Relaxed surfaces of AlVO4 (P-1)

Miller indices refer to the conventional cell with roughly a = 6.5 Å, b = 7.8 Å, c = 9.1 Å, alpha = 96.2°, beta = 107.2°, gamma = 101.4°. A slab's termination, or an adsorbate's site, needn't be the most stable one. Unless it was free, the lattice is the bulk crystal's, which may come from another functional.

A (2-10) slab (24 Al, 96 O and 24 V atoms), relaxed in r2SCAN:
144
Lattice="9.1196 0 0 3.6043 15.1469 0 0 0 28.6424" pbc="T T F"
O 3.197 12.602 7.299
O 3.722 2.086 7.758
O 1.571 3.665 8.272
O 8.455 6.034 8.425
O 2.1 6.41 8.639
Al 9.981 5.159 8.78
O 3.868 8.51 8.766
V 3.556 12.545 8.832
V 2.937 2.771 8.944
O 6.451 7.977 8.92
O 4.41 11.08 9.17
O 4.429 14.018 9.248
Al 5.326 9.502 9.307
O 6.912 10.441 9.315
O 8.24 12.873 9.265
V 7.666 7.039 9.579
V 3.215 7.217 9.619
O 6.207 0.362 9.733
O 8.692 1.495 9.666
O 11.03 12.649 9.741
Al 9.651 13.788 9.791
O 3.973 3.761 9.877
Al 0.937 0.426 9.968
O 2.388 1.443 10.139
O 4.438 6.205 10.12
O 6.523 3.217 10.229
V 7.755 11.536 10.233
O 8.809 8.098 10.265
V 7.171 1.649 10.426
Al 5.395 4.65 10.483
O 9.658 4.852 10.5
O 6.914 5.893 10.772
O 9.29 10.782 10.867
O 2.266 7.83 11.063
O 5.06 9.119 11.075
Al 10.051 9.146 11.082
O 2.48 10.328 11.427
Al 10.751 11.972 11.531
O 6.82 12.003 11.556
O 9.498 13.392 11.559
O 1.013 0.212 11.757
O 12.209 13.027 11.979
O 7.236 14.995 12.014
O 7.434 1.315 12.066
Al 2.531 1.382 12.073
V 9.912 4.447 12.094
O 1.51 2.95 12.216
V 3.962 9.69 12.193
O 5.375 4.741 12.327
O 4.102 2.335 12.5
Al 6.923 5.692 12.638
O 1.831 5.666 12.68
O 9.725 8.575 12.785
V 3.999 14.107 12.836
V 8.433 14.142 12.767
O 8.277 4.496 12.853
Al 2.023 7.398 12.926
O 7.179 7.412 13.014
O 4.748 10.833 13.077
Al 6.356 11.751 13.338
O 3.467 8.438 13.35
O 7.369 10.154 13.388
O 10.429 11.689 13.371
V 4.915 3.406 13.461
O 5.272 13.292 13.48
O 5.761 0.062 13.61
V 8.114 8.685 13.646
O 2.167 1.085 13.95
Al 7.286 1.11 13.9
O 7.803 12.9 13.865
O 6.421 2.741 14.13
O 12.133 14.851 14.113
O 8.796 2.261 14.513
O 6.689 5.298 14.53
O 3.93 3.917 14.692
Al 7.931 3.892 14.742
O 1.899 7.249 14.778
O 9.456 4.94 15.032
V 10.707 11.464 14.996
V 1.182 1.596 15.181
O 4.43 6.858 15.163
Al 3.346 8.398 15.305
O 8.393 8.46 15.271
O 11.453 9.995 15.255
O 6.235 11.711 15.292
O 4.954 9.316 15.566
O 11.643 12.737 15.628
Al 7.679 12.751 15.716
O 6.94 0.506 15.79
V 5.703 6.042 15.806
V 10.389 6.007 15.876
O 9.096 11.574 15.858
O 7.871 14.483 15.962
Al 11.899 14.457 16.005
O 1.995 2.667 16.142
O 0.722 0.262 16.315
O 4.587 2.052 16.426
V 5.74 10.459 16.45
V 5.305 0.556 16.548
Al 3.566 3.62 16.57
O 7.784 3.687 16.576
O 2.466 5.154 16.629
O 6.612 7.123 16.663
O 5.084 4.79 16.885
O 9.323 6.757 17.084
O 2.882 8.146 17.086
Al 8.07 8.178 17.112
O 7.222 9.821 17.215
O 4.642 11.03 17.568
Al 8.77 11.003 17.56
O 7.436 12.319 17.579
O 9.531 9.367 17.775
O 11.907 14.256 17.87
O 5.559 0.151 18.143
Al 0.703 0.352 18.159
V 8.047 3.353 18.217
O 8.695 1.785 18.413
V 11.066 8.613 18.409
O 10.013 12.051 18.377
O 3.71 3.559 18.504
O 5.264 13.944 18.522
Al 5.16 4.576 18.674
O 2.124 1.241 18.766
O 9.01 4.64 18.909
Al 9.17 6.361 18.852
O 7.792 7.5 18.901
O 6.525 3.507 18.977
V 6.487 12.932 19.023
V 11.156 13.11 19.063
O 2.79 9.708 19.328
Al 4.376 10.647 19.335
O 5.273 6.131 19.395
O 10.581 7.276 19.378
O 5.292 9.069 19.472
V 3.16 2.231 19.699
O 3.251 12.172 19.723
V 6.146 7.604 19.811
O 5.834 11.639 19.876
Al 8.84 14.99 19.863
O 7.602 13.739 20.003
O 10.366 14.115 20.217
O 4.526 1.337 20.371
O 2.375 2.916 20.885
O 6.505 7.547 21.343

A (011) slab (12 Al, 48 O and 12 V atoms), relaxed in r2SCAN with the first 36 atoms held:
72
Lattice="6.5233 0 0 1.1632 12.5325 0 0 0 27.4849" pbc="T T F"
V 1.327 3.161 11.437
O 4.199 9.128 11.367
Al 6.073 8.957 11.63
Al 1.177 6.556 11.707
O 5.851 7.124 11.685
O 0.915 4.708 11.825
O 3.044 6.442 11.802
O 1.329 8.482 11.812
O 6.147 0.223 12.441
O 4.531 3.139 12.472
V 2.79 9.269 12.452
O 2.503 10.877 12.698
Al 1.557 0.192 12.782
O 1.623 2.18 12.881
O 6.1 10.227 12.875
O 4.56 12.493 12.859
V 6.028 11.864 13.354
O 1.032 6.561 13.589
O 3.179 8.594 13.896
V 4.706 3.29 14.131
O 1.425 0.442 14.604
O 6.174 2.662 14.626
O 4.635 4.928 14.61
Al 1.491 2.431 14.703
O 1.708 4.278 14.787
O 3.424 2.399 15.044
V 1.421 5.886 15.033
O 6.203 12.016 15.013
O 2.882 6.672 15.673
O 1.167 8.713 15.683
O 3.296 10.446 15.66
O 4.883 8.031 15.799
Al 3.034 8.599 15.778
Al 4.661 6.198 15.855
V 2.884 11.993 16.048
O 6.535 6.027 16.117
O 7.03 10.207 7.398
O 2.418 0.948 8.379
V 7.446 10.19 8.92
O 2.488 9.44 9.12
O 4.232 7.407 9.451
O 4.396 11.21 9.509
Al 4.205 9.396 9.569
O 7.402 11.795 9.569
V 2.927 0.326 9.733
O 6.097 9.287 9.836
O 4.457 1.243 10.279
O 4.801 4.821 10.277
O 2.698 3.213 10.482
Al 6.214 0.656 10.616
O 6.415 2.545 10.58
Al 4.549 3.05 10.697
V 4.427 6.408 10.767
O 1.567 0.545 10.936
O 1.48 2.077 16.549
V 6.307 8.746 16.717
Al 6.185 12.105 16.788
O 3.156 0.077 16.905
Al 3.357 1.966 16.869
O 1.513 11.942 17.003
O 5.114 1.379 17.206
O 5.934 10.334 17.208
O 4.637 5.868 17.649
V 6.644 2.296 17.752
O 3.332 3.36 17.916
Al 6.529 5.758 17.916
O 6.339 3.945 17.976
O 6.502 7.748 18.034
O 1.723 5.714 18.365
V 3.289 4.965 18.565
O 0.63 1.675 19.105
O 3.705 4.947 20.087

A (010) slab (12 Al, 48 O and 12 V atoms), relaxed in r2SCAN with the first 42 atoms held:
72
Lattice="6.5233 0 0 2.6977 8.7115 0 0 0 31.2422" pbc="T T F"
O 5.94 2.435 11.7
O 5.562 7.585 11.817
O 8.432 8.368 11.845
O 2.343 3.063 11.945
Al 3.782 8.074 11.953
O 5.264 4.983 12.098
V 7.023 7.835 12.8
V 5.653 3.58 12.855
O 7.411 6.432 13.557
Al 2.37 3.341 13.701
O 3.809 8.352 13.71
O 4.244 3.047 13.81
O 7.114 3.83 13.838
O 4.038 0.268 13.955
O 2.592 4.846 14.75
O 2.321 1.93 14.869
O 6.095 1.47 15.047
V 1.04 0.67 15.07
Al 4.254 1.701 15.123
Al 7.266 5.314 15.071
O 5.4 5.463 15.063
V 4.024 4.887 15.814
O 7.528 6.868 16.077
O 4.321 3.239 16.388
O 3.912 8.514 16.493
O 7.229 4.252 16.632
O 4.122 0.816 16.736
O 3.613 5.898 17.048
V 7.117 7.879 17.311
Al 4.189 2.354 18.001
O 2.348 2.586 18.077
V 7.404 3.385 18.054
O 5.741 7.304 18.062
Al 3.875 7.453 18.053
O 6.122 2.126 18.255
O 8.549 7.921 18.375
O 4.405 3.787 19.169
O 1.329 0.225 19.286
O 4.199 1.008 19.314
Al 6.073 0.715 19.423
O 7.332 4.415 19.414
O 3.73 6.334 19.568
O 3.981 3.713 7.284
O 7.086 3.953 7.332
Al 2.294 4.049 7.861
V 5.529 3.741 8.144
O 2.419 5.746 8.379
O 5.723 2.336 9.045
O 2.229 2.92 9.227
O 5.292 5.022 9.239
O 8.445 8.329 9.227
V 2.123 6.739 9.708
Al 5.723 1.079 10.395
O 7.247 6.178 10.48
O 3.881 1.203 10.62
V 2.423 2.009 10.615
Al 5.427 6.057 10.685
O 3.633 6.67 10.741
O 1.128 0.794 10.785
V 2.831 0.376 20.264
V 4.151 4.946 20.338
O 6.032 7.762 20.972
O 6.019 1.3 21.124
Al 7.29 4.543 21.145
O 5.602 5.055 21.285
O 2.638 4.549 21.366
O 2.454 1.523 21.459
Al 2.679 2.997 22.309
O 7.385 3.352 22.515
V 5.906 2.14 22.617
O 4.309 2.862 22.911
O 6.245 1.144 23.789

A (-111) slab (18 Al, 72 O and 18 V atoms), relaxed in r2SCAN with the first 48 atoms held:
108
Lattice="9.0835 0 0 0.8047 9.4804 0 0 0 30.3611" pbc="T T F"
O 2.463 9.332 11.783
O 4.234 0.415 12.16
O 7.876 4.496 12.209
V 0.426 0.931 12.264
O 6.033 2.458 12.337
O 0.907 6.167 12.304
O 1.132 2.198 13.095
O 7.063 7.97 13.128
O 8.373 0.16 13.223
V 6.739 3.726 13.168
O 2.931 4.242 13.271
O 5.507 4.805 13.648
V 4.302 0.487 13.942
V 1.131 6.174 13.958
O 3.339 1.737 14.431
Al 2.046 3.076 14.452
Al 4.007 5.177 14.528
O 2.798 6.573 14.453
O 4.479 8.575 14.541
Al 8.073 8.774 14.484
O 5.95 0.707 14.573
O 0.74 4.573 14.605
O 9.275 7.349 14.63
O 7.465 3.023 14.668
O 3.283 3.961 15.693
O 2.278 9.116 15.731
Al 6.742 1.808 15.833
O 0.924 2.411 15.756
O 4.798 6.277 15.788
O 7.074 7.89 15.82
O 7.95 0.412 15.908
Al 8.702 3.908 15.91
O 7.409 5.248 15.93
Al 3.48 7.691 15.877
V 0.534 0.81 16.403
V 6.446 6.497 16.42
O 5.241 2.18 16.713
O 7.817 2.743 17.09
O 2.375 6.825 17.138
V 4.009 3.259 17.193
O 4.49 8.495 17.233
O 0.532 4.786 17.266
O 4.715 4.527 18.024
O 0.757 0.818 18.057
V 1.239 6.054 18.097
O 2.872 2.488 18.152
O 6.514 6.57 18.201
O 9.09 7.133 18.578
O 4.026 1.935 7.226
O 6.566 3.939 7.231
O 2.011 0.049 7.57
O 1.455 7.14 7.58
V 2.971 1.388 8.255
O 8.239 2.325 8.458
V 1.872 8.349 8.497
O 1.921 2.647 8.747
V 6.752 3.85 8.775
O 9.542 9.115 9.135
O 5.641 5.172 9.352
Al 0.375 3.072 9.475
O 8.371 4.575 9.483
Al 7.659 1.072 9.56
O 6.129 2.277 9.608
O 3.279 7.729 9.616
O 3.827 0.685 9.739
Al 4.536 6.385 9.906
O 6.489 0.136 10.732
O 8.847 1.744 10.828
O 1.193 4.092 10.831
O 7.999 6.933 10.783
Al 5.085 1.605 10.897
Al 3.971 8.957 10.89
O 3.744 2.882 11.042
Al 8.883 5.35 11.034
O 3.506 5.546 11.032
O 5.311 7.616 10.952
V 2.807 4.132 11.525
V 6.98 8.053 11.455
V 7.941 2.853 18.836
V 4.573 8.412 18.906
O 7.242 1.438 19.329
Al 1.866 1.635 19.327
O 7.004 4.103 19.319
O 6.242 8.849 19.409
O 0.471 2.893 19.53
O 1.901 5.241 19.533
Al 5.663 5.38 19.464
Al 7.582 7.508 19.471
O 2.75 0.052 19.578
O 4.259 6.848 19.629
Al 6.212 0.599 20.455
O 6.921 6.299 20.622
O 8.274 8.736 20.746
O 4.619 4.708 20.753
Al 3.089 5.913 20.801
O 2.377 2.41 20.878
Al 1.29 3.912 20.886
O 5.107 1.812 21.009
O 2.01 7.35 21.226
V 3.997 3.135 21.586
O 8.827 4.338 21.614
O 2.509 4.659 21.903
V 9.681 8.116 21.864
V 7.777 5.597 22.106
O 8.737 6.936 22.791
O 1.014 9.325 22.781
O 4.182 3.045 23.13
O 6.722 5.049 23.135

A (101) slab (18 Al, 72 O and 18 V atoms), relaxed in r2SCAN:
108
Lattice="7.7444 0 0 0.3065 12.6816 0 0 0 27.7819" pbc="T T F"
O 7.588 9.548 7.389
O 5.231 11.291 7.576
O 2.903 4.312 8.018
Al 1.174 8.727 8.033
O 2.721 9.423 8.245
O 0.489 2.471 8.26
O 5.693 4.167 8.288
O 2.825 0.94 8.421
V 6.268 10.159 8.39
Al 4.429 12.464 8.599
O 0.975 7.16 8.663
Al 7.14 3.645 8.977
V 4.128 4.736 8.951
O 5.366 8.876 9.001
O 5.471 0.774 9.138
O 4.223 6.463 9.079
V 1.454 1.507 9.282
O 6.953 10.869 9.724
O 0.586 0.167 9.767
V 3.051 9.924 9.88
O 3.871 11.4 9.913
O 0.359 4.753 10.038
V 0.528 6.52 10.206
Al 5.013 7.513 10.217
O 6.774 2.709 10.494
O 1.525 10.17 10.478
O 3.866 4.138 10.565
O 6.785 7.229 10.558
V 5.766 1.288 10.7
O 1.675 2.441 10.794
O 3.719 8.677 10.936
Al 0.396 11.549 11.029
O 4.321 1.712 11.336
O 1.673 6.938 11.338
Al 0.207 3.52 11.672
O 6.733 12.665 11.678
Al 3.107 3.086 11.799
O 4.516 6.589 11.816
O 6.664 4.753 12.179
O 1.729 12.241 12.178
Al 3.075 7.691 12.44
O 7.364 10.489 12.477
O 1.643 4.186 12.562
V 5.218 5.288 12.798
O 4.424 12.003 12.898
O 7.479 2.313 12.982
O 1.846 8.977 13.065
O 4.135 3.903 13.159
Al 6.156 11.709 13.179
V 2.605 0.019 13.271
O 2.85 1.802 13.367
O 4.352 8.56 13.515
V 0.384 9.409 13.687
O 2.695 6.457 13.787
O 7.251 8.028 13.995
V 1.818 5.076 14.095
O 5.594 5.925 14.266
O 6.789 0.001 14.415
V 7.034 1.784 14.511
Al 3.79 2.776 14.603
O 5.811 10.582 14.623
O 0.355 5.508 14.717
O 2.467 12.172 14.8
O 5.522 2.482 14.884
V 4.728 9.197 14.983
O 0.558 10.299 15.219
O 2.582 3.996 15.305
Al 6.871 6.794 15.342
O 0.473 2.244 15.604
O 3.282 9.732 15.603
O 5.43 7.895 15.966
Al 6.839 11.399 15.983
O 3.213 1.819 16.104
Al 1.995 10.965 16.11
O 5.319 0.091 16.446
O 0.528 7.547 16.444
Al 1.806 2.936 16.753
O 6.227 5.808 16.846
O 0.526 12.044 16.988
V 3.874 0.516 17.082
O 3.161 7.255 17.224
O 6.079 10.347 17.217
O 0.677 4.315 17.303
O 3.172 11.776 17.288
Al 4.933 6.972 17.564
V 1.674 7.965 17.576
O 1.842 9.731 17.743
O 6.075 3.085 17.869
V 6.895 4.561 17.901
O 1.309 1.636 18.015
O 2.993 3.616 18.058
V 0.44 0.297 18.5
O 4.168 1.029 18.643
O 5.723 8.022 18.703
O 4.58 5.609 18.781
V 5.818 9.749 18.831
Al 2.806 10.839 18.804
O 1.227 7.325 19.119
Al 5.517 2.021 19.183
O 6.814 0.864 19.361
V 3.678 4.326 19.391
O 7.225 5.061 19.537
O 4.253 10.318 19.494
O 1.713 12.014 19.522
Al 1.027 5.758 19.749
O 7.043 10.173 19.764
O 4.715 3.194 20.206
O 2.358 4.937 20.393

A (10-1) slab (12 Al, 48 O and 12 V atoms), relaxed in r2SCAN with the first 25 atoms held:
72
Lattice="7.7444 0 0 -2.2785 9.2376 0 0 0 26.3059" pbc="T T F"
O 5.465 3.597 11.223
O -1.292 8.024 11.366
V 4.918 0.295 11.935
O 3.66 5.401 11.989
O 1.453 8.35 11.96
Al 0.126 7.037 12.239
O 1.306 1.374 12.299
O 4.145 8.904 12.437
O -1.168 5.723 12.644
V 6.168 4.139 12.764
Al -1.862 9.082 12.774
O 4.509 1.557 12.954
O -0.205 3.279 13.092
O 1.315 5.973 13.213
V 2.764 5.207 13.384
O 2.555 3.478 13.707
O -0.632 8.058 13.697
Al 1.129 2.346 13.996
O 5.061 3.947 14.149
O 0.099 0.819 14.373
Al 4.031 2.419 14.527
O 2.604 1.287 14.816
O 3.513 5.945 14.825
V 0.117 8.796 15.138
O 1.566 8.03 15.309
O 4.725 3.152 6.06
O 3.169 1.25 7.248
V 4.489 2.372 7.401
O 5.907 1.389 7.925
O 0.761 5.463 7.941
Al 0.415 9.191 8.332
O -0.64 7.797 8.382
O 1.91 8.233 8.55
O 4.614 3.419 8.904
Al 3.356 9.154 8.868
V 1.386 6.387 9.064
O 4.73 8.28 9.352
O 2.883 5.722 9.453
O 2.186 0.896 9.733
Al 5.947 2.576 9.806
O 5.467 5.805 9.793
V -1.652 7.334 9.752
O -0.048 2.52 9.991
O 5.242 0.965 10.296
Al 4.032 4.638 10.295
O 0.353 6.406 10.489
V 1.491 2.115 10.66
O 2.566 3.371 10.701
O 5.359 1.46 15.445
O 0.633 3.199 15.579
V 6.73 0.582 15.714
O 4.082 8.249 15.726
Al 4.723 4.929 15.788
O -1.245 5.189 15.902
O 3.852 3.341 16.236
Al 2.77 6.932 16.345
V 0.197 4.545 16.528
O -0.877 8.515 16.462
O 1.417 5.699 16.591
O 4.254 5.961 17.175
O 7.315 1.11 17.4
V 3.355 2.652 17.895
Al 1.001 0.091 17.974
O 2.78 7.832 17.954
O 2.287 1.268 18.081
O -0.297 3.869 18.083
Al 6.51 2.463 18.151
O 4.921 2.302 18.648
V 4.197 7.09 18.627
O 2.701 3.837 18.68
O 5.605 8.173 18.9
O 3.867 6.348 19.979
